Relaxed crystal structures

CaY2Te4 (Pnma), relaxed in r2SCAN:
{"group": "Pnma", "cell": {"a": 14.52, "b": 4.337, "c": 14.896}, "sites": [["Ca", "4c", 0.1297, 0.75, 0.9132], ["Y", "4c", 0.1074, 0.25, 0.576], ["Y", "4c", 0.1499, 0.25, 0.198], ["Te", "4c", 0.9692, 0.25, 0.8872], ["Te", "4c", 0.2122, 0.25, 0.759], ["Te", "4c", 0.2557, 0.25, 0.0187], ["Te", "4c", 0.0344, 0.25, 0.3775]]}

Y2HgO4 (C2/m), relaxed in r2SCAN:
{"group": "C2/m", "cell": {"a": 13.562, "b": 3.61, "c": 10.048, "beta": 122.42}, "sites": [["Y", "4i", 0.1192, 0, 0.4613], ["Y", "4i", 0.3401, 0, 0.1997], ["Hg", "4i", 0.3868, 0, 0.8391], ["O", "4i", 0.0823, 0, 0.6531], ["O", "4i", 0.267, 0, 0.3871], ["O", "4i", 0.2979, 0, 0.9454], ["O", "4i", 0.4646, 0, 0.7186]]}

Y2MgTe4 (Fd-3m), relaxed in r2SCAN:
{"group": "Fd-3m", "origin": 2, "cell": {"a": 12.543}, "sites": [["Y", "16c", 0, 0, 0], ["Mg", "8b", 0.375, 0.375, 0.375], ["Te", "32e", 0.2458, 0.2458, 0.2458]]}

Y2HgO4 (P-3m1), relaxed in r2SCAN:
{"group": "P-3m1", "cell": {"a": 3.681, "c": 9.451}, "sites": [["Y", "2d", "1/3", "2/3", 0.3455], ["Hg", "1a", 0, 0, 0], ["O", "2c", 0, 0, 0.2081], ["O", "2d", "1/3", "2/3", 0.589]]}
